Relaxed surfaces of MgYbB24C4 (Imm2)

Miller indices refer to the conventional cell with roughly a = 5.6 Å, b = 9.9 Å, c = 8.0 Å. A slab's termination, or an adsorbate's site, needn't be the most stable one. Unless it was free, the lattice is the bulk crystal's, which may come from another functional.

A (010) slab (72 B, 12 C, 3 Mg and 3 Yb atoms), relaxed in r2SCAN with the first 30 atoms held:
90
Lattice="5.5991 0 0 0 7.9787 0 0 0 29.2917" pbc="T T F"
Mg 2.8 1.074 12.578
Yb 0 2.841 12.578
B 0 0.19 13.403
B 2.8 3.806 13.4
C 0 5.064 13.457
C 2.8 6.946 13.454
B 2.8 5.43 14.116
B 0 6.555 14.122
B 1.341 4.416 14.216
B 4.258 4.416 14.216
B 1.461 7.569 14.215
B 4.139 7.569 14.215
B 1.9 2.71 14.447
B 3.7 2.71 14.447
B 0.917 1.27 14.452
B 4.682 1.27 14.452
B 1.882 5.26 15.662
B 3.717 5.26 15.662
B 0.9 6.699 15.667
B 4.699 6.699 15.667
B 1.458 0.427 15.898
B 4.141 0.427 15.898
B 1.339 3.58 15.899
B 4.26 3.58 15.899
B 0 1.441 15.998
B 2.8 2.565 15.992
C 2.8 1.075 16.657
C 0 2.956 16.66
B 2.8 4.179 16.711
B 0 7.796 16.714
Yb 2.8 6.958 7.559
Mg 0 4.958 7.734
B 0 7.674 8.341
B 2.8 4.25 8.392
C 2.8 1.003 8.742
C 0 2.991 8.693
B 0 1.442 9.063
B 2.8 2.564 9.12
B 1.433 0.383 9.254
B 4.166 0.383 9.254
B 1.344 3.588 9.26
B 4.255 3.588 9.26
B 1.901 5.27 9.497
B 3.698 5.27 9.497
B 0.898 6.685 9.506
B 4.701 6.685 9.506
B 0.909 1.261 10.691
B 4.69 1.261 10.691
B 1.904 2.712 10.712
B 3.695 2.712 10.712
B 1.354 4.42 10.963
B 4.246 4.42 10.963
B 1.446 7.555 10.965
B 4.153 7.555 10.965
B 2.8 5.432 11.061
B 0 6.547 11.063
C 0 5.058 11.712
C 2.8 6.945 11.711
B 0 0.184 11.753
B 2.8 3.813 11.758
Yb 2.8 6.838 17.534
Mg 0 5.042 17.564
C 2.8 1.073 18.412
C 0 2.948 18.407
B 2.8 4.169 18.37
B 0 7.809 18.37
B 0 1.451 19.075
B 2.8 2.554 19.074
B 1.456 0.442 19.156
B 4.144 0.442 19.156
B 1.341 3.558 19.153
B 4.258 3.558 19.153
B 1.883 5.248 19.381
B 3.716 5.248 19.381
B 0.904 6.709 19.377
B 4.695 6.709 19.377
B 0.911 1.313 20.641
B 4.688 1.313 20.641
B 1.889 2.68 20.641
B 3.711 2.68 20.641
B 1.322 4.366 20.839
B 4.277 4.366 20.839
B 0 6.544 20.938
B 1.48 7.6 20.853
B 4.119 7.6 20.853
B 2.8 5.427 20.957
C 0 5.025 21.263
C 2.8 6.943 21.289
B 0 0.183 21.485
B 2.8 3.808 21.489

A (100) slab (96 B, 16 C, 4 Mg and 4 Yb atoms), relaxed in r2SCAN:
120
Lattice="7.9787 0 0 0 9.916 0 0 0 26.5598" pbc="T T F"
B 7.677 1.724 7.817
B 0.361 3.151 7.782
B 0.361 6.765 7.782
B 7.677 8.192 7.817
B 6.729 3.034 8.138
B 6.729 6.882 8.138
Mg 2.904 0 8.181
B 1.362 1.822 8.182
B 1.362 8.094 8.182
Yb 5.137 4.958 8.755
B 6.503 1.521 9.041
B 1.467 3.417 9.046
B 1.467 6.499 9.046
B 6.503 8.395 9.041
B 0.221 0.807 9.134
B 7.775 4.141 9.058
B 7.775 5.775 9.058
B 0.221 9.109 9.134
C 5.174 0.697 9.384
C 2.749 4.265 9.407
C 2.749 5.651 9.407
C 5.174 9.219 9.384
B 1.29 1.891 10.003
B 6.678 3.102 9.981
B 6.678 6.813 9.981
B 1.29 8.025 10.003
B 4.35 1.63 10.42
B 3.589 3.333 10.438
B 3.589 6.583 10.438
B 4.35 8.286 10.42
B 7.553 1.674 10.535
B 0.382 3.319 10.531
B 0.382 6.597 10.531
B 7.553 8.242 10.535
B 2.704 1.889 10.981
B 5.253 3.107 10.971
B 5.253 6.809 10.971
B 2.704 8.027 10.981
Yb 1.16 0 11.807
Mg 6.863 4.958 11.848
B 3.772 0.827 11.896
C 6.897 0.886 11.866
B 5.398 1.547 11.875
B 2.545 3.429 11.892
C 1.02 4.088 11.875
B 4.181 4.14 11.914
C 1.02 5.828 11.875
B 4.181 5.776 11.914
B 2.545 6.487 11.892
B 5.398 8.369 11.875
C 6.897 9.03 11.866
B 3.772 9.089 11.896
B 2.711 1.883 12.806
B 5.265 3.089 12.789
B 5.265 6.827 12.789
B 2.711 8.033 12.806
B 7.552 1.634 13.207
B 0.398 3.322 13.213
B 0.398 6.594 13.213
B 7.552 8.282 13.207
B 4.388 1.636 13.347
B 4.388 8.28 13.347
B 3.563 3.324 13.352
B 3.563 6.592 13.352
B 1.276 1.869 13.771
B 6.701 3.075 13.754
B 6.701 6.841 13.754
B 1.276 8.047 13.771
B 0.191 0.818 14.646
B 0.191 9.098 14.646
Mg 2.873 0 14.711
C 5.009 0.87 14.685
B 6.535 1.529 14.668
B 1.409 3.411 14.684
C 2.908 4.072 14.694
B 7.761 4.131 14.664
C 2.908 5.844 14.694
B 7.761 5.785 14.664
B 1.409 6.505 14.684
B 6.535 8.387 14.668
C 5.009 9.046 14.685
Yb 5.15 4.958 14.753
B 1.263 1.851 15.589
B 6.694 3.069 15.579
B 6.694 6.847 15.579
B 1.263 8.065 15.589
B 4.372 1.639 16.028
B 3.563 3.284 16.024
B 3.563 6.632 16.024
B 4.372 8.277 16.028
B 7.579 1.625 16.122
B 0.361 3.328 16.139
B 0.361 6.588 16.139
B 7.579 8.291 16.122
B 2.689 1.855 16.579
B 5.279 3.067 16.557
B 5.279 6.849 16.557
B 2.689 8.06 16.579
C 6.739 0.693 17.153
C 1.185 4.261 17.176
C 1.185 5.655 17.176
C 6.739 9.223 17.153
B 4.21 4.151 17.426
B 4.21 5.765 17.426
B 3.786 0.817 17.502
B 5.456 1.541 17.513
B 2.514 3.437 17.519
B 2.514 6.479 17.519
B 5.456 8.375 17.513
B 3.786 9.099 17.502
Yb 1.147 0 17.805
B 2.74 1.924 18.421
B 5.352 3.136 18.377
Mg 6.894 4.958 18.379
B 5.352 6.78 18.377
B 2.74 7.992 18.421
B 3.688 3.234 18.743
B 3.688 6.682 18.743
B 4.35 1.807 18.777
B 4.35 8.109 18.777

A (101) slab (72 B, 12 C, 3 Mg and 3 Yb atoms), relaxed in r2SCAN with the first 30 atoms held:
90
Lattice="6.9523 0 0 -0.1192 6.9513 0 0 0 27.7796" pbc="T T F"
C 3.507 2.317 12.203
C 2.257 3.546 12.203
Yb 6.365 6.475 12.269
B 6.418 2.13 12.421
B 2.02 6.454 12.421
B 6.089 3.858 12.463
B 3.753 6.154 12.463
B 3.152 0.872 12.941
B 0.818 3.167 12.941
B 4.848 2.739 13.074
B 2.655 4.894 13.074
B 1.641 0.493 13.792
B 0.464 1.649 13.792
B 4.461 0.133 13.9
B 5.679 1.379 13.923
B 0.056 4.463 13.9
B 1.281 5.702 13.923
B 5.27 4.188 14.007
B 4.097 5.341 14.007
B 3.08 0.931 14.72
B 0.878 3.096 14.72
B 4.914 2.663 14.85
B 2.578 4.959 14.85
B 6.594 1.97 15.332
B 1.857 6.627 15.332
B 6.283 3.725 15.373
B 3.617 6.346 15.373
C 3.461 2.267 15.576
C 2.207 3.5 15.576
Mg 6.252 6.36 15.576
Yb 1.706 1.735 7.419
B 6.044 1.622 7.914
B 4.393 1.795 7.903
B 1.719 4.423 7.903
B 1.518 6.071 7.914
C 5.622 4.738 8.004
C 4.641 5.702 8.004
B 5.056 0.254 8.446
B 5.347 3.205 8.365
B 0.168 5.059 8.446
B 3.113 5.401 8.365
B 3.866 2.771 9.238
B 2.704 3.913 9.238
B 3.658 1.03 9.326
B 6.699 2.459 9.317
B 0.968 3.675 9.326
B 2.344 6.74 9.317
B 6.494 0.714 9.394
B 0.602 6.505 9.394
B 5.325 3.238 10.158
B 3.146 5.38 10.158
B 4.972 0.304 10.266
B 0.218 4.977 10.266
Mg 1.713 1.743 10.836
B 5.991 1.689 10.784
B 4.245 1.957 10.753
B 1.884 4.278 10.753
B 1.586 6.019 10.784
C 5.72 4.573 11.004
C 4.474 5.797 11.004
C 1.235 0.021 16.778
C 0 1.235 16.778
B 3.845 1.549 17.022
B 1.483 3.871 17.022
Yb 4.085 4.156 16.954
B 6.705 4.158 17.023
B 4.042 6.775 17.023
B 5.515 0.84 17.525
B 0.745 5.529 17.525
B 2.577 0.452 17.627
B 0.408 2.584 17.627
B 6.186 5.099 18.43
B 4.992 6.273 18.43
B 3.034 1.93 18.526
B 4.783 2.166 18.463
B 1.877 3.067 18.526
B 6.003 3.355 18.498
B 2.084 4.819 18.463
B 3.252 6.06 18.498
B 2.608 0.425 19.422
B 5.563 0.771 19.353
B 0.38 2.615 19.422
B 0.675 5.575 19.353
B 4.011 1.356 19.746
B 1.287 4.034 19.746
C 1.085 0.128 19.8
C 0.109 1.087 19.8
B 6.62 4.178 19.959
B 4.064 6.69 19.959
Mg 5.075 5.162 21.169

A (011) slab (48 B, 8 C, 2 Mg and 2 Yb atoms), relaxed in r2SCAN with the first 22 atoms held:
60
Lattice="5.5991 0 0 2.7996 6.3637 0 0 0 26.4472" pbc="T T F"
B 5.599 4.247 11.294
C 2.8 6.361 11.381
B 2.8 0.739 11.508
B 4.699 2.743 11.492
B 6.499 2.743 11.492
B 5.599 5.528 12.325
B 1.341 0.182 12.362
B 4.258 0.182 12.362
B 1.882 1.837 12.611
B 3.717 1.837 12.611
Yb 2.8 4.282 12.562
B 4.699 5.656 13.836
B 6.499 5.656 13.836
Mg 5.599 3.174 13.939
B 1.339 0.969 14.069
B 4.26 0.969 14.069
B 2.8 1.977 14.11
B 2.8 0.405 14.917
C 5.599 1.171 15.031
B 3.717 4.757 14.961
B 7.482 4.757 14.961
B 2.8 3.263 15.145
B 1.996 4.219 7.724
B 3.603 4.219 7.724
Mg 2.8 1.927 7.752
B 5.599 0.562 7.908
B 4.211 6.035 8.034
B 6.987 6.035 8.034
B 4.716 3.411 8.707
B 6.483 3.411 8.707
B 2.8 5.346 8.771
C 5.599 6.199 8.848
B 5.599 1.918 8.886
B 5.599 4.692 9.585
C 2.8 1.205 9.923
B 1.448 2.165 9.898
B 4.151 2.165 9.898
B 4.143 3.992 10.31
B 7.055 3.992 10.31
C 2.8 4.994 10.34
B 5.599 1.444 10.617
B 2.8 6.076 15.826
C 5.599 2.535 16.044
B 4.263 3.521 16.107
B 6.935 3.521 16.107
B 4.255 5.341 16.538
B 6.944 5.341 16.538
C 5.599 6.316 16.506
B 2.8 2.816 16.834
C 2.8 1.327 17.539
B 5.599 2.137 17.61
B 2.8 5.568 17.564
B 1.912 4.08 17.728
B 3.687 4.08 17.728
B 1.414 1.518 18.371
B 4.185 1.518 18.371
B 5.599 0.589 18.492
B 4.791 3.218 18.704
B 6.407 3.218 18.704
Yb 5.599 5.676 18.878
